Relaxed structures: Pmmn TaNi3(010) on Fm-3m MnO(100)

2 cells of TaNi3(010) on 2 of MnO(100), with [101] along [01-1]; the film is strained by +4.9% and −2.2% in the plane and −0.3% along its normal. The learned potential PET-MAD placed the film on the substrate, for up to three pairs of terminations. DFT then relaxed up to 6 Å on each side of the interface, with the rest of the substrate held and the rest of the film rigid, and the same atoms of each slab alone.

The interface (36 Mn, 30 Ni, 36 O and 10 Ta atoms), relaxed in r2SCAN+rVV10:
112
Lattice="0 6.158 0 -6.2823 0 0 0 0 44.8" pbc="T T F"
O -4.712 1.037 7.027
O -1.571 1.037 7.027
Mn -3.141 2.577 7.027
Mn 0 2.577 7.027
O -4.712 4.116 7.027
O -1.571 4.116 7.027
Mn -3.141 5.656 7.027
Mn 0 5.656 7.027
Mn -4.712 1.1 9.225
Mn -1.571 1.1 9.225
O -3.141 2.639 9.225
O 0 2.639 9.225
Mn -4.712 4.179 9.225
Mn -1.571 4.179 9.225
O -3.141 5.718 9.225
O 0 5.718 9.225
O -4.712 1.163 11.423
O -1.571 1.163 11.423
Mn -3.141 2.702 11.423
Mn 0 2.702 11.423
O -4.712 4.242 11.423
O -1.571 4.242 11.423
Mn -3.141 5.781 11.423
Mn 0 5.781 11.423
Mn -4.712 1.226 13.622
Mn -1.571 1.226 13.622
O -3.141 2.765 13.622
O 0 2.765 13.622
Mn -4.712 4.304 13.622
Mn -1.571 4.304 13.622
O -3.141 5.844 13.622
O 0 5.844 13.622
O -4.712 1.288 15.82
O -1.571 1.288 15.82
Mn -3.141 2.828 15.82
Mn 0 2.828 15.82
O -4.712 4.367 15.82
O -1.571 4.367 15.82
Mn -3.141 5.907 15.82
Mn 0 5.907 15.82
Mn -4.712 1.351 18.018
Mn -1.571 1.351 18.018
O -3.141 2.891 18.018
O 0 2.891 18.018
Mn -4.712 4.43 18.018
Mn -1.571 4.43 18.018
O -3.141 5.97 18.018
O 0 5.97 18.018
O -4.709 1.415 20.226
O -1.566 1.414 20.213
Mn -6.276 2.955 20.229
Mn -3.14 2.952 20.23
O -4.707 4.493 20.213
O -1.568 4.494 20.226
Mn -6.281 6.031 20.23
Mn -3.135 6.034 20.229
Mn -4.709 1.481 22.407
Mn -1.556 1.508 22.41
O -6.273 3.028 22.435
O -3.136 3.022 22.448
Mn -4.698 4.587 22.41
Mn -1.568 4.56 22.407
O -6.277 6.101 22.448
O -3.132 6.107 22.435
O -1.563 1.527 24.473
O -4.705 4.606 24.473
Mn -3.078 0.075 24.705
O -4.7 1.556 24.692
Mn -3.145 3.056 24.721
Mn -6.22 3.155 24.705
O -1.559 4.636 24.692
Mn -0.004 6.135 24.721
Ni -1.18 1.895 26.516
Ni -4.321 4.974 26.516
Ta -4.867 1.381 26.735
Ta -1.726 4.46 26.735
Ni -2.715 0.418 27.762
Ni -3.282 2.925 27.84
Ni -5.856 3.497 27.762
Ni -0.141 6.004 27.84
Ta -1.11 1.985 29.028
Ta -4.251 5.064 29.028
Ni -4.802 1.467 29.154
Ni -1.661 4.546 29.154
Ni -2.699 0.443 30.343
Ni -3.26 2.955 30.344
Ni -5.84 3.522 30.343
Ni -0.118 6.034 30.344
Ta -4.859 1.4 31.614
Ni -1.169 1.919 31.594
Ta -1.718 4.479 31.614
Ni -4.31 4.998 31.594
Ni -2.699 0.447 32.842
Ni -5.84 3.526 32.842
Ni -3.254 2.966 32.869
Ni -0.113 6.045 32.869
Ni -4.79 1.487 34.104
Ta -1.105 2.003 34.132
Ni -1.649 4.566 34.104
Ta -4.246 5.082 34.132
Ni -2.698 0.445 35.335
Ni -3.253 2.973 35.309
Ni -5.839 3.524 35.335
Ni -0.112 6.052 35.309
Ta -4.848 1.41 36.584
Ta -1.707 4.489 36.584
Ni -1.171 1.927 36.686
Ni -4.312 5.006 36.686
Ni -2.697 0.438 37.714
Ni -3.286 2.938 37.743
Ni -5.838 3.517 37.714
Ni -0.145 6.017 37.743

The strained slab of Pmmn TaNi3(010) alone (30 Ni and 10 Ta atoms), relaxed in r2SCAN+rVV10:
40
Lattice="0 6.158 0 -6.2823 0 0 0 0 25.6" pbc="T T F"
Ni -1.124 1.938 7.215
Ni -4.265 5.017 7.215
Ta -4.896 1.337 7.379
Ta -1.755 4.416 7.379
Ni -2.673 0.446 8.38
Ni -5.814 3.525 8.38
Ni -3.273 2.929 8.48
Ni -0.132 6.008 8.48
Ni -4.796 1.48 9.721
Ta -1.089 2.007 9.658
Ni -1.654 4.559 9.721
Ta -4.23 5.086 9.658
Ni -2.684 0.449 10.967
Ni -3.258 2.953 10.972
Ni -5.825 3.528 10.967
Ni -0.117 6.032 10.972
Ta -4.853 1.399 12.237
Ni -1.157 1.924 12.211
Ta -1.711 4.477 12.237
Ni -4.298 5.003 12.211
Ni -2.692 0.444 13.462
Ni -3.248 2.964 13.49
Ni -5.833 3.523 13.462
Ni -0.106 6.043 13.49
Ni -4.783 1.484 14.725
Ni -1.642 4.563 14.725
Ta -1.098 2.001 14.753
Ta -4.239 5.08 14.753
Ni -3.246 2.97 15.93
Ni -0.105 6.049 15.93
Ni -2.691 0.442 15.956
Ni -5.833 3.521 15.956
Ta -4.841 1.407 17.205
Ta -1.7 4.487 17.205
Ni -1.164 1.924 17.306
Ni -4.305 5.003 17.306
Ni -2.69 0.435 18.335
Ni -5.831 3.514 18.335
Ni -3.28 2.935 18.363
Ni -0.139 6.014 18.363

The interface (36 Mn, 30 Ni, 36 O and 10 Ta atoms), relaxed in r2SCAN+rVV10:
112
Lattice="0 6.158 0 -6.2823 0 0 0 0 44.8" pbc="T T F"
O -4.712 1.037 7.037
O -1.571 1.037 7.037
Mn -3.141 2.577 7.037
Mn 0 2.577 7.037
O -4.712 4.116 7.037
O -1.571 4.116 7.037
Mn -3.141 5.656 7.037
Mn 0 5.656 7.037
Mn -4.712 1.1 9.236
Mn -1.571 1.1 9.236
O -3.141 2.639 9.236
O 0 2.639 9.236
Mn -4.712 4.179 9.236
Mn -1.571 4.179 9.236
O -3.141 5.718 9.236
O 0 5.718 9.236
O -4.712 1.163 11.434
O -1.571 1.163 11.434
Mn -3.141 2.702 11.434
Mn 0 2.702 11.434
O -4.712 4.242 11.434
O -1.571 4.242 11.434
Mn -3.141 5.781 11.434
Mn 0 5.781 11.434
Mn -4.712 1.226 13.632
Mn -1.571 1.226 13.632
O -3.141 2.765 13.632
O 0 2.765 13.632
Mn -4.712 4.304 13.632
Mn -1.571 4.304 13.632
O -3.141 5.844 13.632
O 0 5.844 13.632
O -4.712 1.288 15.831
O -1.571 1.288 15.831
Mn -3.141 2.828 15.831
Mn 0 2.828 15.831
O -4.712 4.367 15.831
O -1.571 4.367 15.831
Mn -3.141 5.907 15.831
Mn 0 5.907 15.831
Mn -4.712 1.351 18.029
Mn -1.571 1.351 18.029
O -3.141 2.891 18.029
O 0 2.891 18.029
Mn -4.712 4.43 18.029
Mn -1.571 4.43 18.029
O -3.141 5.97 18.029
O 0 5.97 18.029
O -4.714 1.412 20.238
O -1.577 1.41 20.235
Mn -3.144 2.951 20.242
O -4.718 4.489 20.236
O -1.572 4.491 20.238
Mn -0.003 6.03 20.242
Mn -0.005 2.949 20.253
Mn -3.147 6.028 20.253
Mn -4.718 1.492 22.437
Mn -1.582 1.479 22.427
O -0.014 3.008 22.448
Mn -4.723 4.558 22.427
Mn -1.576 4.571 22.437
O -3.155 6.087 22.448
O -3.144 3.021 22.463
O -0.003 6.1 22.463
O -1.592 1.509 24.538
O -4.733 4.588 24.539
O -4.714 1.518 24.561
O -1.573 4.596 24.56
Mn -6.276 0.029 24.681
Mn -3.135 3.109 24.681
Mn -0.06 3.009 24.845
Mn -3.201 6.088 24.845
Ni -1.787 1.321 26.473
Ni -4.487 1.757 26.486
Ni -4.928 4.4 26.473
Ni -1.346 4.835 26.485
Ni -0.218 2.867 27.634
Ni -3.359 5.946 27.634
Ta -6.005 0.263 27.766
Ta -2.864 3.342 27.766
Ni -1.852 1.244 28.926
Ni -4.993 4.323 28.926
Ni -4.447 1.793 28.97
Ni -1.306 4.872 28.97
Ni -6.06 0.185 30.216
Ta -0.315 2.756 30.175
Ni -2.919 3.264 30.216
Ta -3.456 5.835 30.175
Ni -4.449 1.792 31.445
Ni -1.308 4.871 31.445
Ni -1.863 1.232 31.463
Ni -5.005 4.311 31.463
Ta -5.991 0.273 32.706
Ni -0.253 2.836 32.707
Ta -2.85 3.352 32.706
Ni -3.394 5.915 32.707
Ni -1.862 1.238 33.956
Ni -4.443 1.798 33.967
Ni -5.003 4.317 33.956
Ni -1.302 4.877 33.967
Ni -6.052 0.204 35.213
Ni -2.911 3.283 35.213
Ta -0.323 2.762 35.256
Ta -3.464 5.841 35.256
Ni -1.881 1.232 36.533
Ni -4.431 1.82 36.481
Ni -5.022 4.311 36.533
Ni -1.29 4.899 36.481
Ta -5.955 0.323 37.564
Ta -2.813 3.402 37.564
Ni -0.284 2.816 37.697
Ni -3.426 5.894 37.697

The strained slab of Pmmn TaNi3(010) alone (30 Ni and 10 Ta atoms), relaxed in r2SCAN+rVV10:
40
Lattice="0 6.158 0 -6.2823 0 0 0 0 25.6" pbc="T T F"
Ni -4.425 1.836 7.216
Ni -1.284 4.914 7.216
Ni -1.897 1.232 7.277
Ni -5.038 4.311 7.277
Ni -0.276 2.822 8.242
Ni -3.417 5.901 8.242
Ta -5.994 0.284 8.395
Ta -2.853 3.363 8.395
Ni -1.882 1.22 9.643
Ni -5.023 4.298 9.643
Ni -4.449 1.787 9.66
Ni -1.308 4.866 9.66
Ta -0.335 2.734 10.845
Ta -3.476 5.813 10.845
Ni -6.062 0.181 10.873
Ni -2.921 3.26 10.873
Ni -1.879 1.217 12.135
Ni -4.458 1.78 12.109
Ni -5.02 4.296 12.135
Ni -1.317 4.859 12.109
Ta -6.004 0.259 13.373
Ni -0.265 2.822 13.374
Ta -2.863 3.338 13.373
Ni -3.407 5.901 13.374
Ni -1.875 1.224 14.622
Ni -4.456 1.784 14.634
Ni -5.016 4.303 14.622
Ni -1.315 4.863 14.634
Ni -6.065 0.19 15.879
Ta -0.336 2.748 15.922
Ni -2.924 3.269 15.879
Ta -3.477 5.827 15.922
Ni -4.444 1.806 17.148
Ni -1.303 4.885 17.148
Ni -1.894 1.218 17.2
Ni -5.035 4.297 17.2
Ta -5.967 0.309 18.231
Ta -2.826 3.388 18.231
Ni -0.297 2.802 18.364
Ni -3.438 5.881 18.364

The interface (36 Mn, 30 Ni, 36 O and 10 Ta atoms), relaxed in r2SCAN+rVV10:
112
Lattice="0 6.158 0 -6.2823 0 0 0 0 44.8" pbc="T T F"
O -4.712 1.037 6.753
O -1.571 1.037 6.753
Mn -3.141 2.577 6.753
Mn 0 2.577 6.753
O -4.712 4.116 6.753
O -1.571 4.116 6.753
Mn -3.141 5.656 6.753
Mn 0 5.656 6.753
Mn -4.712 1.1 8.951
Mn -1.571 1.1 8.951
O -3.141 2.639 8.951
O 0 2.639 8.951
Mn -4.712 4.179 8.951
Mn -1.571 4.179 8.951
O -3.141 5.718 8.951
O 0 5.718 8.951
O -4.712 1.163 11.149
O -1.571 1.163 11.149
Mn -3.141 2.702 11.149
Mn 0 2.702 11.149
O -4.712 4.242 11.149
O -1.571 4.242 11.149
Mn -3.141 5.781 11.149
Mn 0 5.781 11.149
Mn -4.712 1.226 13.348
Mn -1.571 1.226 13.348
O -3.141 2.765 13.348
O 0 2.765 13.348
Mn -4.712 4.304 13.348
Mn -1.571 4.304 13.348
O -3.141 5.844 13.348
O 0 5.844 13.348
O -4.712 1.288 15.546
O -1.571 1.288 15.546
Mn -3.141 2.828 15.546
Mn 0 2.828 15.546
O -4.712 4.367 15.546
O -1.571 4.367 15.546
Mn -3.141 5.907 15.546
Mn 0 5.907 15.546
Mn -4.712 1.351 17.745
Mn -1.571 1.351 17.745
O -3.141 2.891 17.745
O 0 2.891 17.745
Mn -4.712 4.43 17.745
Mn -1.571 4.43 17.745
O -3.141 5.97 17.745
O 0 5.97 17.745
O -4.709 1.414 19.944
O -1.568 4.493 19.944
O -1.573 1.415 19.973
Mn 0 2.95 19.967
Mn -3.14 2.957 19.964
O -4.715 4.494 19.973
Mn -6.281 6.036 19.964
Mn -3.142 6.029 19.967
Mn -4.7 1.508 22.122
Mn -1.559 4.587 22.122
Mn -1.58 1.471 22.196
O -3.134 3.027 22.171
O -0.009 3.013 22.198
Mn -4.721 4.55 22.196
O -6.275 6.106 22.171
O -3.15 6.092 22.198
O -4.704 1.523 24.173
O -1.563 4.602 24.173
Mn -6.211 0.1 24.445
Mn -3.069 3.179 24.445
Mn -0.018 3.02 24.475
Mn -3.159 6.099 24.475
O -1.604 1.523 24.553
O -4.745 4.602 24.553
Ni -4.343 1.838 26.044
Ni -1.202 4.917 26.044
Ta -1.926 1.218 26.752
Ta -5.067 4.297 26.751
Ni -5.857 0.493 27.015
Ni -2.715 3.572 27.015
Ni -0.475 2.751 28.034
Ni -3.617 5.83 28.034
Ni -4.27 2.126 28.278
Ni -1.129 5.205 28.278
Ni -2.143 1.149 29.37
Ni -5.284 4.228 29.37
Ta -5.855 0.611 29.466
Ta -2.713 3.69 29.466
Ni -0.534 2.765 30.637
Ni -3.675 5.844 30.637
Ni -4.248 2.201 30.735
Ni -1.107 5.28 30.735
Ni -5.772 0.733 31.936
Ta -2.087 1.25 31.935
Ni -2.631 3.812 31.936
Ta -5.229 4.329 31.935
Ni -4.241 2.214 33.168
Ni -0.541 2.77 33.201
Ni -1.1 5.293 33.168
Ni -3.683 5.849 33.201
Ta -5.84 0.651 34.463
Ni -2.147 1.176 34.459
Ta -2.699 3.73 34.463
Ni -5.288 4.255 34.459
Ni -4.268 2.181 35.644
Ni -1.126 5.26 35.644
Ni -0.526 2.779 35.72
Ni -3.667 5.858 35.72
Ta -2.055 1.262 36.891
Ta -5.196 4.341 36.891
Ni -5.812 0.686 36.982
Ni -2.671 3.765 36.982
Ni -4.247 2.157 37.939
Ni -1.106 5.236 37.939

The strained slab of Pmmn TaNi3(010) alone (30 Ni and 10 Ta atoms), relaxed in r2SCAN+rVV10:
40
Lattice="0 6.158 0 -6.2823 0 0 0 0 25.6" pbc="T T F"
Ni -4.218 2.147 6.799
Ni -1.077 5.225 6.8
Ni -5.805 0.688 7.732
Ni -2.664 3.766 7.732
Ta -2.029 1.277 7.854
Ta -5.17 4.356 7.854
Ni -0.509 2.781 9.017
Ni -3.65 5.86 9.017
Ni -4.262 2.174 9.086
Ni -1.121 5.253 9.086
Ta -5.839 0.633 10.272
Ni -2.132 1.17 10.278
Ta -2.698 3.712 10.272
Ni -5.273 4.249 10.278
Ni -0.528 2.769 11.534
Ni -3.669 5.848 11.534
Ni -4.238 2.203 11.562
Ni -1.097 5.282 11.562
Ni -5.762 0.731 12.801
Ta -2.078 1.247 12.8
Ni -2.621 3.81 12.801
Ta -5.219 4.326 12.8
Ni -4.231 2.211 14.034
Ni -1.09 5.29 14.034
Ni -0.531 2.767 14.067
Ni -3.673 5.846 14.067
Ta -5.83 0.648 15.329
Ni -2.137 1.173 15.325
Ta -2.689 3.727 15.329
Ni -5.278 4.252 15.325
Ni -4.258 2.178 16.51
Ni -1.117 5.257 16.51
Ni -0.516 2.776 16.585
Ni -3.657 5.855 16.585
Ni -5.802 0.684 17.848
Ta -2.045 1.259 17.756
Ni -2.661 3.763 17.848
Ta -5.186 4.338 17.756
Ni -4.238 2.154 18.805
Ni -1.097 5.233 18.805
